Relaxed point defects in Ta4AlC3 (P63/mmc)

Each is one defect in a periodic cell, named by the atoms that it adds and removes. Nearby atoms may have rearranged, and its site needn't be the most stable one. Unless it was free, the lattice is the bulk crystal's, which may come from another functional.

O in place of one C atom (Al14C41OTa56), relaxed in r2SCAN:
112
Lattice="-7.813 -2.7065 0 6.2504 -5.413 0 0 0 24.1672" pbc="T T T"
C -3.114 -5.435 0
C -0.014 -5.433 0
C 3.15 -5.415 0
C -4.712 -2.705 0
C -1.549 -2.686 0
C 1.552 -2.684 0
O 0 0 0
Ta 1.532 -6.316 1.316
Ta -3.125 -3.609 1.307
Ta 0.014 -3.581 1.316
Ta 3.142 -3.635 1.316
Ta -1.562 -6.223 1.403
Ta -6.171 -3.655 1.403
Ta -1.643 -0.948 1.403
C -0.006 -7.221 2.603
C -4.683 -4.516 2.616
C -1.56 -4.504 2.616
C 1.563 -4.511 2.605
C 4.694 -4.514 2.603
C -3.132 -1.806 2.616
C 0 -1.797 2.603
Ta -3.153 -5.412 3.809
Ta 0.01 -5.418 3.82
Ta 3.124 -5.402 3.82
Ta -4.673 -2.683 3.809
Ta -1.549 -2.731 3.809
Ta 1.553 -2.713 3.82
Ta 0 0 3.794
Al -1.568 -6.319 6.04
Al 1.568 -6.314 6.047
Al -6.251 -3.602 6.04
Al -3.125 -3.609 6.045
Al -0.002 -3.614 6.047
Al 3.122 -3.605 6.047
Al -1.557 -0.905 6.04
Ta -3.125 -5.413 8.28
Ta 0 -5.414 8.279
Ta 3.126 -5.412 8.279
Ta -4.688 -2.707 8.28
Ta -1.563 -2.706 8.28
Ta 1.562 -2.706 8.279
Ta 0 0 8.278
C 0 -7.218 9.476
C -4.688 -4.512 9.476
C -1.562 -4.511 9.476
C 1.563 -4.511 9.474
C 4.689 -4.511 9.476
C -3.126 -1.804 9.476
C 0 -1.804 9.476
Ta -1.562 -6.315 10.748
Ta 1.563 -6.315 10.749
Ta -6.25 -3.609 10.748
Ta -3.125 -3.609 10.749
Ta 0 -3.609 10.749
Ta 3.125 -3.609 10.749
Ta -1.563 -0.902 10.748
C -3.125 -5.413 12.083
C 0 -5.413 12.084
C 3.125 -5.413 12.084
C -4.688 -2.707 12.083
C -1.563 -2.706 12.083
C 1.563 -2.706 12.084
C 0 0 12.084
Ta 0.001 -7.217 13.419
Ta -4.687 -4.511 13.419
Ta -1.563 -4.511 13.419
Ta 1.563 -4.511 13.418
Ta 4.687 -4.51 13.419
Ta -3.125 -1.805 13.419
Ta 0 -1.805 13.419
C -1.562 -6.316 14.691
C 1.563 -6.316 14.691
C -6.251 -3.609 14.691
C -3.125 -3.609 14.693
C -0.001 -3.609 14.691
C 3.125 -3.608 14.691
C -1.562 -0.902 14.691
Ta -3.124 -5.414 15.888
Ta 0 -5.413 15.887
Ta 3.125 -5.413 15.887
Ta -4.689 -2.707 15.888
Ta -1.562 -2.705 15.888
Ta 1.562 -2.707 15.887
Ta 0 0 15.889
Al -0.006 -7.215 18.127
Al -4.684 -4.515 18.121
Al -1.561 -4.506 18.121
Al 1.563 -4.511 18.122
Al 4.689 -4.517 18.127
Al -3.13 -1.806 18.121
Al 0.005 -1.801 18.127
Ta -3.116 -5.407 20.347
Ta -4.687 -2.718 20.347
Ta -1.573 -2.702 20.347
Ta -0.013 -5.388 20.358
Ta 3.11 -5.437 20.358
Ta 1.591 -2.707 20.358
Ta 0 0 20.373
C -1.563 -6.322 21.565
C 1.569 -6.314 21.551
C -6.256 -3.605 21.565
C -3.125 -3.609 21.562
C -0.002 -3.615 21.551
C 3.121 -3.604 21.551
C -1.557 -0.899 21.565
Ta 0.08 -7.172 22.764
Ta 4.608 -4.464 22.764
Ta -0.001 -1.896 22.764
Ta -4.704 -4.485 22.852
Ta -1.577 -4.538 22.852
Ta 1.563 -4.511 22.86
Ta -3.094 -1.803 22.852

Cu in place of one Ta atom (Al14C42CuTa55), relaxed in r2SCAN:
112
Lattice="-7.813 -2.7065 0 6.2504 -5.413 0 0 0 24.1672" pbc="T T T"
C -3.13 -5.407 0.004
C -4.68 -2.705 0.004
C -1.566 -2.714 0.004
C 0 0 -0.001
Ta 1.621 -6.287 1.317
Ta -0.005 -3.673 1.317
Ta -3.125 -3.609 1.342
Ta 3.072 -3.573 1.317
Ta -1.568 -6.341 1.358
Ta -6.27 -3.591 1.358
Ta -1.537 -0.894 1.358
C 0.017 -7.21 2.592
C -4.696 -4.505 2.623
C -1.563 -4.521 2.623
C 1.563 -4.511 2.624
C 4.673 -4.5 2.592
C -3.116 -1.8 2.623
C -0.002 -1.823 2.592
Ta -3.121 -5.445 3.793
Ta -0.002 -5.449 3.791
Ta 3.157 -5.396 3.791
Ta -4.717 -2.694 3.793
Ta -1.537 -2.687 3.793
Ta 1.532 -2.687 3.791
Cu 0 0 4.164
Al -1.562 -6.365 6.031
Al 1.554 -6.323 6.028
Al -6.295 -3.584 6.031
Al -3.125 -3.609 6.034
Al -0.003 -3.597 6.028
Al 3.137 -3.612 6.028
Al -1.52 -0.876 6.031
Ta -3.132 -5.41 8.271
Ta 0.002 -5.408 8.27
Ta 3.12 -5.414 8.27
Ta -4.682 -2.702 8.271
Ta -1.561 -2.714 8.271
Ta 1.567 -2.711 8.27
Ta 0 0 8.278
C 0.003 -7.215 9.468
C -4.688 -4.509 9.469
C -1.564 -4.512 9.469
C 1.563 -4.511 9.468
C 4.685 -4.51 9.468
C -3.124 -1.805 9.469
C 0 -1.808 9.468
Ta -1.562 -6.313 10.741
Ta 1.563 -6.314 10.743
Ta -6.249 -3.61 10.741
Ta -3.125 -3.609 10.743
Ta 0.001 -3.609 10.743
Ta 3.124 -3.609 10.743
Ta -1.564 -0.903 10.741
C -3.125 -5.413 12.079
C 0 -5.414 12.08
C 3.126 -5.413 12.08
C -4.688 -2.706 12.079
C -1.563 -2.707 12.079
C 1.562 -2.706 12.08
C 0 0 12.078
Ta 0 -7.217 13.414
Ta -4.688 -4.511 13.414
Ta -1.562 -4.511 13.414
Ta 1.563 -4.511 13.414
Ta 4.688 -4.511 13.414
Ta -3.125 -1.804 13.414
Ta 0 -1.804 13.414
C -1.563 -6.316 14.688
C 1.563 -6.315 14.687
C -6.251 -3.609 14.688
C -3.125 -3.609 14.686
C 0 -3.609 14.687
C 3.125 -3.609 14.687
C -1.562 -0.902 14.688
Ta -3.125 -5.413 15.885
Ta 0 -5.412 15.885
Ta 3.125 -5.414 15.885
Ta -4.687 -2.707 15.885
Ta -1.563 -2.707 15.885
Ta 1.563 -2.707 15.885
Ta 0 0 15.885
Al 0.003 -7.217 18.124
Al -4.686 -4.51 18.124
Al -1.564 -4.509 18.124
Al 1.563 -4.511 18.124
Al 4.686 -4.509 18.124
Al -3.126 -1.806 18.124
Al -0.001 -1.807 18.124
Ta -3.124 -5.411 20.36
Ta 0.001 -5.412 20.354
Ta 3.124 -5.413 20.354
Ta -4.687 -2.709 20.36
Ta -1.565 -2.706 20.36
Ta 1.563 -2.708 20.354
Ta 0 0 20.359
C -1.563 -6.318 21.562
C 1.564 -6.316 21.561
C -6.253 -3.607 21.562
C -3.125 -3.609 21.563
C -0.001 -3.609 21.561
C 3.125 -3.607 21.561
C -1.56 -0.901 21.562
Ta 0.001 -7.21 22.841
Ta -4.694 -4.509 22.848
Ta -1.561 -4.518 22.848
Ta 1.563 -4.511 22.841
Ta 4.68 -4.514 22.841
Ta -3.12 -1.8 22.848
Ta 0.006 -1.809 22.841
C 0.004 -5.429 24.155
C 3.137 -5.402 24.155
C 1.547 -2.702 24.155

Cu in place of one Al atom (Al13C42CuTa56), relaxed in r2SCAN:
112
Lattice="-7.813 -2.7065 0 6.2504 -5.413 0 0 0 24.1672" pbc="T T T"
C -3.125 -5.414 0.005
C 0 -5.413 0.005
C 3.125 -5.413 0.003
C -4.688 -2.706 0.003
C -1.563 -2.707 0.003
C 1.563 -2.707 0.004
C 0.001 0 0.005
Ta -1.563 -6.315 1.342
Ta 1.562 -6.315 1.342
Ta -6.246 -3.611 1.344
Ta -3.125 -3.609 1.342
Ta -0.001 -3.604 1.344
Ta 3.121 -3.612 1.344
Ta -1.562 -0.902 1.342
C 0.005 -7.22 2.614
C -4.684 -4.517 2.623
C -1.563 -4.505 2.614
C 1.555 -4.511 2.623
C 4.683 -4.514 2.614
C -3.125 -1.804 2.614
C 0.003 -1.798 2.623
Ta -1.562 -8.11 3.804
Ta -3.118 -5.418 3.804
Ta -0.008 -5.417 3.804
Ta 3.124 -5.416 3.814
Ta -4.685 -2.707 3.814
Ta -1.564 -2.704 3.814
Ta 1.563 -2.707 3.824
Cu -1.563 -6.315 6.042
Al 1.493 -6.313 6.042
Al -3.093 -3.67 6.042
Al -0.032 -3.679 6.042
Al 3.202 -3.601 6.042
Al -6.296 -3.546 6.042
Al -1.526 -0.843 6.042
Ta -1.562 -8.11 8.28
Ta -3.118 -5.418 8.28
Ta -0.008 -5.417 8.28
Ta 3.124 -5.416 8.27
Ta -4.685 -2.707 8.27
Ta -1.564 -2.704 8.27
Ta 1.563 -2.707 8.259
C 0.005 -7.22 9.469
C -4.684 -4.517 9.46
C -1.563 -4.505 9.469
C 1.555 -4.511 9.46
C 4.683 -4.514 9.469
C -3.125 -1.804 9.469
C 0.003 -1.798 9.46
Ta -1.563 -6.315 10.742
Ta 1.562 -6.315 10.742
Ta -6.246 -3.611 10.74
Ta -3.125 -3.609 10.742
Ta -0.001 -3.604 10.74
Ta 3.121 -3.612 10.74
Ta -1.562 -0.902 10.742
C -3.125 -5.414 12.079
C 0 -5.413 12.079
C 3.125 -5.413 12.081
C -4.688 -2.706 12.081
C -1.563 -2.707 12.081
C 1.563 -2.707 12.08
C 0.001 0 12.079
Ta 0.001 -7.218 13.414
Ta -4.688 -4.511 13.412
Ta -1.562 -4.51 13.414
Ta 1.562 -4.51 13.412
Ta 4.687 -4.511 13.414
Ta -3.125 -1.804 13.412
Ta 0.001 -1.805 13.412
C -1.563 -6.315 14.687
C 1.563 -6.315 14.687
C -6.251 -3.609 14.687
C -3.126 -3.609 14.687
C 0 -3.609 14.687
C 3.125 -3.609 14.687
C -1.562 -0.903 14.687
Ta -3.125 -5.413 15.886
Ta 0 -5.413 15.886
Ta 3.125 -5.413 15.886
Ta -4.688 -2.707 15.886
Ta -1.562 -2.706 15.886
Ta 1.563 -2.707 15.884
Ta 0 0 15.886
Al 0 -7.217 18.125
Al -4.688 -4.511 18.125
Al -1.562 -4.511 18.125
Al 1.563 -4.511 18.125
Al 4.688 -4.51 18.125
Al -3.125 -1.804 18.125
Al 0 -1.804 18.125
Ta -3.125 -5.413 20.365
Ta 0 -5.413 20.365
Ta 3.125 -5.413 20.365
Ta -4.688 -2.707 20.365
Ta -1.562 -2.706 20.365
Ta 1.563 -2.707 20.366
Ta 0 0 20.365
C -1.563 -6.315 21.564
C 1.563 -6.315 21.564
C -6.251 -3.609 21.564
C -3.126 -3.609 21.564
C 0 -3.609 21.564
C 3.125 -3.609 21.564
C -1.562 -0.903 21.564
Ta 0.001 -7.218 22.837
Ta -4.688 -4.511 22.838
Ta -1.562 -4.51 22.837
Ta 1.562 -4.51 22.838
Ta 4.687 -4.511 22.837
Ta -3.125 -1.804 22.839
Ta 0.001 -1.805 22.838

Cu in place of one C atom (Al14C41CuTa56), relaxed in r2SCAN:
112
Lattice="-7.813 -2.7065 0 6.2504 -5.413 0 0 0 24.1672" pbc="T T T"
C -3.132 -5.409 -0.001
C 0 -5.405 0.001
C 3.118 -5.417 0.001
C -4.681 -2.703 -0.001
C -1.563 -2.714 -0.001
C 1.569 -2.71 0.001
Cu 0 0 0
Ta 1.539 -6.312 1.337
Ta -3.125 -3.609 1.311
Ta 0.015 -3.59 1.337
Ta 3.134 -3.631 1.337
Ta -1.564 -6.209 1.408
Ta -6.157 -3.661 1.408
Ta -1.654 -0.957 1.408
C 0.002 -7.219 2.638
C 1.563 -4.511 2.622
C 4.688 -4.508 2.638
C -0.003 -1.805 2.638
C -4.673 -4.521 2.653
C -1.561 -4.493 2.653
C -3.142 -1.812 2.653
Ta 0 0 3.833
Ta -3.122 -5.412 3.86
Ta 0.013 -5.407 3.852
Ta 3.114 -5.404 3.852
Ta -4.688 -2.71 3.86
Ta -1.565 -2.704 3.86
Ta 1.561 -2.721 3.852
Al -1.555 -6.323 6.06
Al 1.563 -6.315 6.063
Al -6.261 -3.611 6.06
Al -3.125 -3.609 6.066
Al 0 -3.609 6.063
Al 3.125 -3.609 6.063
Al -1.559 -0.892 6.06
Ta -3.124 -5.414 8.287
Ta 0 -5.413 8.287
Ta 3.125 -5.413 8.287
Ta -4.689 -2.707 8.287
Ta -1.562 -2.705 8.287
Ta 1.562 -2.706 8.287
Ta 0 0 8.291
C 0 -7.217 9.482
C -4.687 -4.511 9.481
C -1.563 -4.51 9.481
C 1.563 -4.511 9.482
C 4.687 -4.511 9.482
C -3.126 -1.805 9.481
C 0 -1.805 9.482
Ta -1.562 -6.315 10.751
Ta 1.562 -6.315 10.751
Ta -6.25 -3.609 10.751
Ta -3.125 -3.609 10.75
Ta 0 -3.608 10.751
Ta 3.125 -3.609 10.751
Ta -1.563 -0.902 10.751
C -3.125 -5.413 12.083
C 0 -5.413 12.084
C 3.125 -5.413 12.084
C -4.688 -2.707 12.083
C -1.563 -2.707 12.083
C 1.563 -2.707 12.084
C 0 0 12.084
Ta 0.001 -7.217 13.416
Ta -4.688 -4.511 13.416
Ta -1.563 -4.511 13.416
Ta 1.563 -4.511 13.417
Ta 4.687 -4.51 13.416
Ta -3.125 -1.804 13.416
Ta 0 -1.805 13.416
C -1.563 -6.315 14.685
C 1.563 -6.315 14.687
C -6.25 -3.609 14.685
C -3.125 -3.609 14.686
C 0 -3.61 14.687
C 3.124 -3.608 14.687
C -1.563 -0.903 14.685
Ta -3.125 -5.413 15.88
Ta 0 -5.415 15.881
Ta 3.127 -5.413 15.881
Ta -4.688 -2.707 15.88
Ta -1.563 -2.706 15.88
Ta 1.561 -2.705 15.881
Ta 0 0 15.877
Al -0.003 -7.228 18.107
Al -4.688 -4.511 18.105
Al -1.563 -4.511 18.105
Al 1.563 -4.511 18.101
Al 4.699 -4.508 18.107
Al -3.125 -1.805 18.105
Al -0.008 -1.796 18.107
Ta -3.123 -5.399 20.315
Ta 0.003 -5.415 20.307
Ta 3.126 -5.409 20.307
Ta -4.676 -2.715 20.315
Ta -1.576 -2.712 20.315
Ta 1.559 -2.708 20.307
Ta 0 0 20.334
C -1.56 -6.314 21.529
C 1.579 -6.307 21.515
C -6.251 -3.611 21.529
C -3.125 -3.609 21.546
C -0.001 -3.627 21.515
C 3.11 -3.598 21.515
C -1.565 -0.9 21.529
Ta 0.092 -7.163 22.759
Ta -4.697 -4.489 22.83
Ta -1.577 -4.529 22.83
Ta 4.595 -4.459 22.759
Ta 0.002 -1.911 22.759
Ta -3.102 -1.808 22.83
Ta 1.563 -4.511 22.856

Ni in place of one Ta atom (Al14C42NiTa55), relaxed in r2SCAN:
112
Lattice="-7.813 -2.7065 0 6.2504 -5.413 0 0 0 24.1672" pbc="T T T"
C -3.122 -5.408 0.016
C 0.001 -5.419 0.008
C 3.134 -5.409 0.008
C -7.811 -2.705 0.019
C -4.682 -2.707 0.016
C -1.564 -2.707 0.016
C 1.559 -2.701 0.008
Ta 1.617 -6.29 1.33
Ta -0.003 -3.664 1.33
Ta 3.081 -3.574 1.33
Ta -1.56 -6.331 1.366
Ta -6.262 -3.6 1.366
Ta -3.123 -3.608 1.36
Ta -1.546 -0.893 1.366
C 0.02 -7.21 2.625
C -4.693 -4.507 2.639
C -1.559 -4.517 2.639
C 1.565 -4.51 2.637
C 4.676 -4.497 2.624
C -3.117 -1.798 2.639
C -0.001 -1.821 2.624
Ni -7.81 -2.705 3.539
Ta -3.113 -5.441 3.808
Ta 0.002 -5.444 3.808
Ta 3.155 -5.396 3.808
Ta -4.716 -2.7 3.808
Ta -1.54 -2.682 3.808
Ta 1.537 -2.689 3.808
Al -1.557 -6.415 6.001
Al 1.547 -6.328 6.035
Al -6.337 -3.56 6.001
Al -3.123 -3.607 6.045
Al -0.001 -3.585 6.034
Al 3.149 -3.616 6.034
Al -1.474 -0.847 6
Ta -3.131 -5.408 8.272
Ta 0.001 -5.405 8.271
Ta 3.122 -5.416 8.271
Ta -7.811 -2.705 8.265
Ta -4.679 -2.7 8.272
Ta -1.56 -2.714 8.272
Ta 1.571 -2.708 8.271
C 0.004 -7.214 9.467
C -4.684 -4.509 9.469
C -1.562 -4.509 9.469
C 1.565 -4.51 9.465
C 4.687 -4.509 9.467
C -3.123 -1.805 9.469
C 0.003 -1.806 9.467
Ta -1.56 -6.312 10.74
Ta 1.566 -6.311 10.744
Ta -6.247 -3.608 10.74
Ta -3.123 -3.607 10.745
Ta 0.004 -3.61 10.744
Ta 3.124 -3.608 10.744
Ta -1.562 -0.902 10.74
C -3.123 -5.412 12.08
C 0.002 -5.412 12.082
C 3.128 -5.412 12.082
C -7.811 -2.705 12.079
C -4.686 -2.705 12.08
C -1.56 -2.705 12.08
C 1.564 -2.705 12.082
Ta 0.002 -7.215 13.415
Ta -4.686 -4.511 13.416
Ta -1.559 -4.509 13.416
Ta 1.565 -4.51 13.417
Ta 4.689 -4.51 13.415
Ta -3.124 -1.802 13.416
Ta 0.003 -1.804 13.415
C -1.561 -6.314 14.69
C 1.565 -6.314 14.691
C -6.248 -3.607 14.69
C -3.123 -3.607 14.689
C 0.002 -3.607 14.691
C 3.128 -3.607 14.691
C -1.56 -0.901 14.69
Ta -3.123 -5.412 15.889
Ta 0.002 -5.411 15.889
Ta 3.127 -5.412 15.889
Ta -7.811 -2.705 15.889
Ta -4.685 -2.705 15.889
Ta -1.561 -2.705 15.889
Ta 1.565 -2.705 15.889
Al 0.004 -7.217 18.131
Al -4.685 -4.509 18.131
Al -1.561 -4.509 18.131
Al 1.565 -4.51 18.131
Al 4.69 -4.508 18.131
Al -3.123 -1.804 18.131
Al 0.001 -1.804 18.131
Ta -3.122 -5.41 20.373
Ta 0.004 -5.411 20.365
Ta 3.126 -5.41 20.365
Ta -7.811 -2.705 20.371
Ta -4.684 -2.707 20.373
Ta -1.563 -2.705 20.373
Ta 1.564 -2.707 20.365
C -1.562 -6.318 21.573
C 1.565 -6.315 21.571
C -6.251 -3.604 21.573
C -3.123 -3.607 21.571
C 0.002 -3.607 21.571
C 3.128 -3.607 21.571
C -1.556 -0.9 21.573
Ta 1.565 -4.51 22.846
Ta 0.002 -7.207 22.855
Ta -4.689 -4.506 22.85
Ta -1.562 -4.514 22.85
Ta 4.682 -4.515 22.855
Ta -3.118 -1.802 22.85
Ta 0.011 -1.807 22.855

Ni in place of one Al atom (Al13C42NiTa56), relaxed in r2SCAN:
112
Lattice="-7.813 -2.7065 0 6.2504 -5.413 0 0 0 24.1672" pbc="T T T"
C -1.56 -8.118 0.007
C -3.125 -5.411 0.008
C 0 -5.41 0.006
C 3.128 -5.409 0.005
C -4.686 -2.705 0.003
C -1.562 -2.705 0.006
C 1.564 -2.707 0.006
Ta -1.562 -6.313 1.344
Ta 1.563 -6.316 1.339
Ta -6.241 -3.61 1.343
Ta -3.121 -3.609 1.35
Ta 0.001 -3.597 1.347
Ta -1.565 -0.899 1.345
Ta 3.125 -3.61 1.353
C 0.012 -7.221 2.611
C -4.679 -4.521 2.638
C -1.562 -4.498 2.621
C 1.557 -4.506 2.627
C 4.68 -4.511 2.621
C -3.125 -1.802 2.619
C 0.004 -1.797 2.629
Ta -1.557 -8.099 3.795
Ta -3.11 -5.421 3.824
Ta -0.016 -5.422 3.796
Ta 3.118 -5.415 3.822
Ta -4.682 -2.706 3.809
Ta -1.564 -2.696 3.823
Ta 1.558 -2.702 3.841
Ni -1.231 -6.463 6.042
Al 1.435 -6.321 6.043
Al -3.124 -3.652 6.043
Al -0.094 -3.742 6.043
Al 3.184 -3.591 6.042
Al -6.321 -3.49 6.043
Al -1.493 -0.762 6.042
Ta 1.557 -2.702 8.245
Ta -1.558 -8.099 8.29
Ta -3.11 -5.422 8.261
Ta -0.016 -5.422 8.29
Ta 3.117 -5.416 8.263
Ta -4.683 -2.706 8.276
Ta -1.565 -2.696 8.262
C -4.68 -4.522 9.447
C 0.011 -7.221 9.474
C -1.563 -4.499 9.464
C 1.556 -4.506 9.458
C 4.679 -4.512 9.464
C -3.125 -1.802 9.466
C 0.003 -1.797 9.457
Ta -1.563 -6.313 10.741
Ta 1.562 -6.317 10.746
Ta -6.242 -3.61 10.743
Ta -3.122 -3.61 10.735
Ta 0 -3.597 10.738
Ta 3.124 -3.61 10.733
Ta -1.566 -0.9 10.74
C -3.126 -5.411 12.078
C 0 -5.41 12.08
C 3.127 -5.409 12.08
C -7.812 -2.706 12.078
C -4.687 -2.705 12.082
C -1.562 -2.705 12.08
C 1.563 -2.707 12.079
Ta 0.001 -7.216 13.415
Ta -4.689 -4.509 13.408
Ta -1.562 -4.508 13.412
Ta 1.564 -4.508 13.409
Ta 4.688 -4.51 13.412
Ta -3.125 -1.804 13.407
Ta 0.001 -1.803 13.411
C -1.563 -6.313 14.687
C 1.564 -6.313 14.686
C -6.25 -3.608 14.686
C -3.126 -3.607 14.686
C 0.001 -3.607 14.686
C 3.126 -3.607 14.686
C -1.562 -0.901 14.686
Ta -1.562 -8.118 15.886
Ta -3.124 -5.412 15.886
Ta 0 -5.411 15.887
Ta 3.125 -5.412 15.887
Ta -4.687 -2.706 15.886
Ta -1.562 -2.705 15.887
Ta 1.563 -2.705 15.885
Al 0.001 -7.215 18.126
Al -4.688 -4.509 18.126
Al -1.562 -4.509 18.126
Al 1.564 -4.508 18.126
Al 4.689 -4.509 18.126
Al -3.124 -1.803 18.126
Al 0.001 -1.803 18.126
Ta -1.561 -8.117 20.366
Ta -3.124 -5.412 20.366
Ta 0 -5.41 20.366
Ta 3.126 -5.412 20.366
Ta -4.686 -2.705 20.366
Ta -1.561 -2.704 20.366
Ta 1.564 -2.705 20.367
C -1.562 -6.313 21.566
C 1.565 -6.312 21.566
C -6.249 -3.607 21.566
C -3.125 -3.607 21.566
C 0.002 -3.607 21.567
C 3.127 -3.606 21.567
C -1.562 -0.901 21.566
Ta 0.002 -7.216 22.838
Ta -4.688 -4.508 22.845
Ta -1.561 -4.508 22.841
Ta 1.564 -4.508 22.843
Ta 4.689 -4.509 22.84
Ta -3.124 -1.803 22.845
Ta 0.002 -1.803 22.842

Ni in place of one C atom (Al14C41NiTa56), relaxed in r2SCAN:
112
Lattice="-7.813 -2.7065 0 6.2504 -5.413 0 0 0 24.1672" pbc="T T T"
C -3.135 -5.404 -0.001
C 0.003 -5.4 0.001
C 3.112 -5.417 0.001
C -4.675 -2.702 -0.001
C -1.566 -2.72 -0.001
C 1.573 -2.716 0.001
Ni 0 0 0
Ta 1.537 -6.314 1.335
Ta -3.125 -3.609 1.311
Ta 0.014 -3.587 1.335
Ta 3.137 -3.632 1.335
Ta -1.563 -6.232 1.386
Ta -6.178 -3.65 1.386
Ta -1.634 -0.945 1.386
C 0.005 -7.218 2.639
C -4.683 -4.516 2.641
C -1.561 -4.504 2.641
C 1.563 -4.511 2.621
C 4.686 -4.506 2.639
C -3.132 -1.806 2.641
C -0.003 -1.808 2.639
Ta 0 0 3.829
Ta -3.119 -5.409 3.859
Ta 0.012 -5.406 3.853
Ta 3.113 -5.406 3.853
Ta -4.687 -2.714 3.859
Ta -1.569 -2.703 3.859
Ta 1.563 -2.72 3.853
Al -1.558 -6.322 6.058
Al 1.563 -6.317 6.06
Al -6.259 -3.609 6.058
Al -3.125 -3.609 6.065
Al -0.002 -3.608 6.06
Al 3.127 -3.607 6.06
Al -1.559 -0.895 6.058
Ta -3.124 -5.414 8.286
Ta 0 -5.413 8.286
Ta 3.126 -5.413 8.286
Ta -4.689 -2.707 8.286
Ta -1.562 -2.705 8.286
Ta 1.562 -2.706 8.286
Ta 0 0 8.289
C 0 -7.217 9.481
C -4.687 -4.511 9.48
C -1.562 -4.51 9.48
C 1.563 -4.511 9.48
C 4.687 -4.511 9.481
C -3.126 -1.805 9.48
C 0 -1.805 9.481
Ta -1.563 -6.314 10.751
Ta 1.563 -6.315 10.75
Ta -6.25 -3.609 10.751
Ta -3.125 -3.609 10.75
Ta 0 -3.609 10.75
Ta 3.125 -3.609 10.75
Ta -1.563 -0.902 10.751
C -3.125 -5.413 12.083
C 0 -5.413 12.084
C 3.125 -5.413 12.084
C -4.688 -2.706 12.083
C -1.563 -2.706 12.083
C 1.563 -2.706 12.084
C 0 0 12.084
Ta 0.001 -7.217 13.417
Ta -4.688 -4.511 13.417
Ta -1.563 -4.511 13.417
Ta 1.563 -4.511 13.417
Ta 4.687 -4.51 13.417
Ta -3.125 -1.804 13.417
Ta 0 -1.805 13.417
C -1.563 -6.315 14.686
C 1.564 -6.315 14.687
C -6.25 -3.608 14.686
C -3.125 -3.609 14.687
C 0 -3.61 14.687
C 3.124 -3.608 14.687
C -1.563 -0.903 14.686
Ta -3.125 -5.413 15.881
Ta 0 -5.415 15.881
Ta 3.127 -5.412 15.881
Ta -4.688 -2.707 15.881
Ta -1.563 -2.706 15.881
Ta 1.561 -2.706 15.881
Ta 0 0 15.878
Al -0.004 -7.225 18.11
Al -4.69 -4.512 18.107
Al -1.561 -4.512 18.107
Al 1.563 -4.511 18.102
Al 4.696 -4.511 18.11
Al -3.125 -1.802 18.107
Al -0.005 -1.797 18.11
Ta -3.125 -5.399 20.314
Ta 0.006 -5.416 20.308
Ta 3.125 -5.406 20.308
Ta -4.676 -2.713 20.314
Ta -1.575 -2.714 20.314
Ta 1.557 -2.711 20.308
Ta 0 0 20.338
C -1.559 -6.311 21.529
C 1.569 -6.314 21.526
C -6.249 -3.614 21.529
C -3.125 -3.609 21.546
C -0.002 -3.615 21.526
C 3.12 -3.604 21.526
C -1.568 -0.901 21.529
Ta 0.072 -7.175 22.781
Ta -4.699 -4.488 22.832
Ta -1.577 -4.532 22.832
Ta 4.615 -4.47 22.781
Ta 0.001 -1.888 22.781
Ta -3.099 -1.806 22.832
Ta 1.563 -4.511 22.857
